Relaxed structures: R-3c Ga2O3(0001) on Fm-3m BaF2(111)

3 cells of Ga2O3(0001) on 4 of BaF2(111), with [1-100] along [10-1]; the film is strained by +0.8% and +0.8% in the plane and −0.5% along its normal. The learned potential PET-MAD placed the film on the substrate, for up to three pairs of terminations. DFT then relaxed up to 6 Å on each side of the interface, with the rest of the substrate held and the rest of the film rigid, and the same atoms of each slab alone.

The interface (24 Ba, 48 F, 48 Ga and 72 O atoms), relaxed in r2SCAN+rVV10:
192
Lattice="8.7048 0 0 -4.3524 7.5386 0 0 0 50.4" pbc="T T F"
F -2.176 3.768 6.516
F 2.177 3.768 6.516
F -4.352 7.537 6.516
F 0.001 7.537 6.516
Ba 2.173 1.251 7.341
Ba 6.526 1.251 7.341
Ba -0.003 5.02 7.341
Ba 4.349 5.02 7.341
F -0.001 2.509 8.248
F 4.352 2.509 8.248
F -2.177 6.278 8.248
F 2.175 6.278 8.248
F 2.177 1.258 9.985
F 6.529 1.258 9.985
F 0.001 5.028 9.985
F 4.353 5.028 9.985
Ba -0.005 2.512 10.895
Ba 4.348 2.512 10.895
Ba -2.181 6.282 10.895
Ba 2.172 6.282 10.895
F 0 0 11.796
F 4.352 0 11.796
F -2.176 3.769 11.796
F 2.176 3.769 11.796
F 0 2.513 13.573
F 4.352 2.513 13.573
F -2.176 6.282 13.573
F 2.176 6.282 13.573
Ba 0 0 14.461
Ba 4.352 0 14.461
Ba -2.176 3.769 14.461
Ba 2.176 3.769 14.461
F 2.176 1.256 15.349
F 6.529 1.256 15.349
F 0 5.026 15.349
F 4.352 5.026 15.349
F 0 0 17.126
F 4.352 0 17.126
F -2.176 3.769 17.126
F 2.176 3.769 17.126
Ba 2.176 1.256 18.015
Ba 6.529 1.256 18.015
Ba 0 5.026 18.015
Ba 4.352 5.026 18.015
F 0 2.513 18.903
F 4.352 2.513 18.903
F -2.176 6.282 18.903
F 2.176 6.282 18.903
F 2.176 1.256 20.68
F 6.529 1.256 20.68
F 0 5.026 20.68
F 4.352 5.026 20.68
Ba -0.031 2.511 21.575
Ba 4.351 2.516 21.62
Ba -2.163 6.311 21.574
Ba 2.196 6.254 21.572
F 4.41 0.025 22.546
F 4.355 7.531 22.462
F 2.17 3.709 22.567
F 6.473 3.814 22.573
F -0.029 2.332 24.138
F 2.342 6.342 24.148
F -2.272 6.433 24.16
F 4.348 2.513 24.395
Ba -0.006 0.01 25.206
Ba 1.951 3.401 25.223
Ba 6.3 4.159 25.215
Ba 0.393 7.515 25.179
F -0.011 5.012 25.335
F 2.43 0.638 26.067
F 6.979 1.84 26.062
F 3.654 5.135 26.058
Ga 2.792 0.118 27.909
Ga 7.249 2.395 27.905
Ga 3.043 5.11 27.907
O 0.031 6.769 28.048
O 0.183 1.676 28.125
O -1.489 4.216 28.055
O 1.481 4.175 28.054
O -3.001 6.594 28.124
O 2.851 6.89 28.121
O 5.695 1.569 28.262
O 2.855 1.879 28.261
O 4.54 4.181 28.259
Ga 0.008 5.055 28.9
Ga 0.01 0.028 29.091
Ga 4.364 2.542 29.157
Ga 5.783 0.02 29.409
Ga 1.468 2.573 29.413
Ga -2.869 5.032 29.411
O 0.018 3.515 30.32
O -1.327 5.816 30.319
O 1.339 5.833 30.317
O 1.353 0.805 30.386
O 7.372 0.801 30.387
O 4.368 0.974 30.44
O 3.002 3.321 30.442
O 5.717 3.331 30.443
O 4.364 6.017 30.387
Ga 2.909 0.015 31.221
Ga -1.427 2.545 31.221
Ga 2.901 5.065 31.221
Ga 0.011 0.029 31.813
Ga 0.01 5.054 31.75
Ga 4.363 2.542 31.862
O 2.913 1.549 32.639
O -0.118 1.78 32.61
O 5.948 1.783 32.639
O -1.423 4.074 32.606
O 1.576 4.304 32.606
O 4.228 4.294 32.64
O 2.91 6.582 32.609
O -2.761 6.803 32.609
O -0.122 6.786 32.606
Ga 5.814 0.029 33.425
Ga 1.461 2.542 33.425
Ga -2.891 5.055 33.425
Ga 2.913 0.029 34.021
Ga -1.44 2.542 34.021
Ga 2.913 5.055 34.021
O 4.494 0.792 34.836
O 7.133 0.792 34.836
O 1.462 1.017 34.836
O 0.141 3.305 34.836
O 2.781 3.305 34.836
O 5.814 3.53 34.836
O -1.571 5.818 34.836
O 4.494 5.817 34.836
O 1.462 6.043 34.836
Ga 0.01 0.03 35.651
Ga 4.362 2.543 35.651
Ga 0.01 5.056 35.651
Ga 5.813 0.029 36.248
Ga 1.461 2.542 36.248
Ga -2.891 5.055 36.248
O 0.009 1.556 37.062
O 3.042 1.779 37.062
O 5.684 1.78 37.062
O 4.362 4.069 37.062
O -1.311 4.292 37.062
O 1.332 4.293 37.062
O 0.009 6.582 37.062
O -3.021 6.806 37.062
O 3.042 6.805 37.062
Ga 2.912 0.029 37.877
Ga -1.44 2.542 37.877
Ga 2.912 5.055 37.877
Ga 0.011 0.029 38.473
Ga 4.364 2.542 38.473
Ga 0.011 5.055 38.473
O 1.592 0.792 39.288
O 4.232 0.792 39.288
O 7.265 1.017 39.288
O -0.121 3.305 39.288
O 5.944 3.305 39.288
O 2.912 3.53 39.288
O 1.592 5.817 39.288
O 4.232 5.818 39.288
O -1.44 6.043 39.288
Ga 5.813 0.03 40.108
Ga 1.46 2.543 40.108
Ga -2.892 5.056 40.108
Ga 2.911 0.029 40.677
Ga -1.442 2.542 40.677
Ga 2.911 5.055 40.677
O 5.808 1.58 41.526
O 0.119 1.762 41.526
O 2.807 1.769 41.529
O 1.456 4.093 41.526
O -1.545 4.282 41.529
O 4.471 4.275 41.526
O -2.896 6.606 41.526
O 0.119 6.788 41.526
O 2.807 6.795 41.529
Ga 0.01 0.028 42.519
Ga 4.362 2.541 42.519
Ga 0.01 5.054 42.519
Ga 5.813 0.028 42.878
Ga 1.461 2.541 42.878
Ga -2.892 5.053 42.878
O 7.325 0.768 43.749
O 1.346 0.86 43.75
O 2.973 3.281 43.749
O 5.698 3.373 43.75
O -1.38 5.794 43.749
O 1.346 5.886 43.75
O 4.419 0.969 43.75
O 0.066 3.482 43.75
O 4.419 5.994 43.75
Ga 2.913 0.03 43.867
Ga -1.439 2.542 43.867
Ga 2.914 5.055 43.867

The strained slab of R-3c Ga2O3(0001) alone (48 Ga and 72 O atoms), relaxed in r2SCAN+rVV10:
120
Lattice="8.7048 0 0 -4.3524 7.5386 0 0 0 30.24" pbc="T T F"
Ga 2.912 0.031 7.254
O 5.758 1.603 7.326
O 0.128 1.709 7.326
O 2.851 1.806 7.326
Ga -1.44 2.544 7.253
O 1.406 4.116 7.326
O 4.48 4.222 7.327
O -1.501 4.319 7.326
Ga 2.912 5.057 7.254
O -2.947 6.629 7.326
O 0.128 6.735 7.327
O 2.851 6.832 7.326
Ga 0.011 0.031 8.193
Ga 4.363 2.544 8.193
Ga 0.011 5.056 8.193
Ga 5.814 0.031 8.553
Ga 1.462 2.543 8.553
Ga -2.89 5.057 8.553
O 1.357 0.81 9.543
O 7.368 0.807 9.543
O 4.364 0.988 9.543
O 3.016 3.32 9.543
O 5.709 3.323 9.543
O 0.012 3.5 9.543
O -1.336 5.833 9.543
O 1.357 5.836 9.543
O 4.365 6.013 9.543
Ga 2.912 0.031 10.405
Ga -1.441 2.543 10.405
Ga 2.912 5.056 10.405
Ga 0.01 0.031 10.957
Ga 4.363 2.544 10.957
Ga 0.011 5.056 10.957
O 2.92 1.559 11.785
O -0.121 1.774 11.785
O 5.938 1.786 11.785
O -1.433 4.071 11.785
O 1.586 4.298 11.785
O 4.232 4.287 11.785
O 2.92 6.584 11.785
O -2.767 6.811 11.785
O -0.121 6.799 11.785
Ga 5.814 0.03 12.594
Ga 1.461 2.543 12.594
Ga -2.891 5.056 12.594
Ga 2.913 0.03 13.189
Ga -1.439 2.543 13.189
Ga 2.913 5.056 13.189
O 4.494 0.793 14.004
O 7.134 0.793 14.005
O 1.462 1.018 14.004
O 0.141 3.306 14.004
O 2.781 3.306 14.005
O 5.814 3.531 14.004
O -1.571 5.819 14.005
O 4.494 5.819 14.004
O 1.462 6.044 14.004
Ga 0.01 0.031 14.819
Ga 4.362 2.544 14.819
Ga 0.01 5.057 14.819
Ga 5.814 0.03 15.417
Ga 1.461 2.543 15.417
Ga -2.891 5.056 15.417
O 0.01 1.557 16.23
O 3.042 1.78 16.23
O 5.684 1.781 16.231
O 4.362 4.07 16.23
O -1.31 4.293 16.23
O 1.332 4.294 16.231
O 0.01 6.583 16.23
O -3.02 6.807 16.231
O 3.042 6.806 16.23
Ga 2.912 0.03 17.046
Ga -1.44 2.543 17.046
Ga 2.912 5.056 17.046
Ga 0.011 0.03 17.641
Ga 4.364 2.543 17.641
Ga 0.011 5.056 17.641
O 1.592 0.793 18.456
O 4.232 0.793 18.457
O 7.265 1.018 18.456
O -0.12 3.306 18.457
O 5.945 3.306 18.456
O 2.913 3.531 18.456
O 1.592 5.819 18.456
O 4.232 5.819 18.457
O -1.44 6.044 18.456
Ga 5.813 0.031 19.277
Ga 1.461 2.544 19.277
Ga -2.892 5.057 19.277
Ga 2.911 0.03 19.846
Ga -1.441 2.543 19.846
Ga 2.911 5.056 19.846
O 5.809 1.582 20.694
O 0.119 1.764 20.695
O 2.807 1.77 20.697
O 1.456 4.094 20.694
O -1.545 4.283 20.697
O 4.472 4.276 20.695
O -2.896 6.607 20.694
O 0.119 6.789 20.695
O 2.807 6.796 20.697
Ga 0.01 0.029 21.687
Ga 4.363 2.542 21.687
Ga 0.01 5.055 21.687
Ga 5.813 0.029 22.047
Ga 1.461 2.542 22.047
Ga -2.891 5.055 22.047
O 7.325 0.769 22.917
O 1.346 0.862 22.918
O 4.419 0.97 22.919
O 2.973 3.282 22.917
O 5.698 3.375 22.918
O 0.066 3.483 22.919
O -1.379 5.795 22.917
O 1.346 5.887 22.918
O 4.419 5.996 22.919
Ga 2.914 0.031 23.035
Ga -1.439 2.544 23.035
Ga 2.914 5.057 23.035
